Crystal record: V2ZrN (Cmmm)

V2ZrN was built from Hf2ZrN (Cmmm; itself a constructed crystal) by replacing Hf by V.

Method
r2SCAN: meta-GGA DFT (our DFT code), gave the structure
HSE06: hybrid DFT (our DFT code), relaxed for itself
PBEsol: plane-wave DFT (our DFT code), relaxed for itself

Computing times, on virtual CPUs of a shared Intel Xeon server
Method | k-points | One run
r2SCAN (our DFT code) | 8×8×11 | 54 s on 1 CPU
PBEsol (our DFT code) | 8×8×11 | 54 s on 1 CPU
LAK (VASP) | 8×8×11 | not given
rMS-RPBEl (VASP) | 8×8×11 | not given
HSE06 (our DFT code) | 7×7×9 | 3.4 min on 2 CPUs
HISS (our DFT code) | 7×7×9 | 3.6 min on 2 CPUs
RPA@r2SCAN (VASP) | n/a | not given
PBEsol+DMFT (w2dynamics) | 16×12×12 | not given
One run is the wall time to compute the 4-atom cell from scratch, at fixed geometry with those k-points, plus any analysis of its bands, orbitals and charges, which differs between methods. The RPA's time for a cell covers about twenty starts of its program, on the primitive cell and several k-meshes, which count as one run. DMFT's k-points and times are for primitive cells, which can have fewer atoms, and one run covers its bands and all the iterations of its loop.

The Fermi velocity is from interpolated bands, which at times puts it 10 to 20% too low. HSE06 tends to make a metal's bands too wide and its moments too large, so a GGA is often nearer to measurement. The density of states is a broadened average over interpolated bands, and can be 20% or more from the value at the Fermi level itself. A review of the runs doubts the highest phonon at Γ from HISS (our DFT code), as the k-mesh, or the interpolation on it, may be too coarse.

Properties
Formation energy (eV/atom): r2SCAN gives −0.830, HSE06 gives −0.819, PBEsol gives −0.829
Volume per atom (Å³): r2SCAN gives 13.36, HSE06 gives 13.12, PBEsol gives 13.03
Density of states at E_F (states/eV per atom): r2SCAN gives 0.96, HSE06 gives 0.61, PBEsol gives 1.05
Highest phonon at Γ (cm⁻¹): r2SCAN gives 624, PBEsol gives 641
Mean Fermi velocity (10⁵ m/s): r2SCAN gives 2.1, HSE06 gives 3.1, PBEsol gives 2.1

It has no band gap in r2SCAN, and the states at the Fermi level are mainly V d and Zr d. It has none in HSE06 or HISS either. Dynamical mean-field theory (PBEsol+DMFT in w2dynamics; U = 5.8 eV and J = 0.64 eV on V d; a static U of 6 eV on N p) describes the paramagnet at 600 K. Such results depend on U and J, and some true Mott insulators stay metals. The paramagnet is a Fermi liquid. It has a mass enhancement of 1.3 and no large unscreened d moment.

Stability
At 0 K, r2SCAN finds no imaginary vibration at the zone centre, though PBEsol finds it unstable against strain. The RPA's numerical error is about 5 meV per atom in a crystal with a clear gap and 15 in one without, or at times three times that, so it doesn't resolve smaller differences. In RPA@r2SCAN (VASP), at the r2SCAN geometry, this crystal's formation energy from the elements is −0.756 eV/atom.

Structure
The crystal is orthorhombic (Cmmm). Its primitive cell in JSON:
{"lattice_angstrom": [[-4.0133, 0.0, 2.2891], [4.0133, 0.0, 2.2891], [0.0, 2.9076, 0.0]], "species": ["N", "Zr", "V", "V"], "fractional": [[0.0, 0.0, 0.5], [0.5, 0.5, 0.5], [0.8298, 0.1702, 0.0], [0.1702, 0.8298, 0.0]]}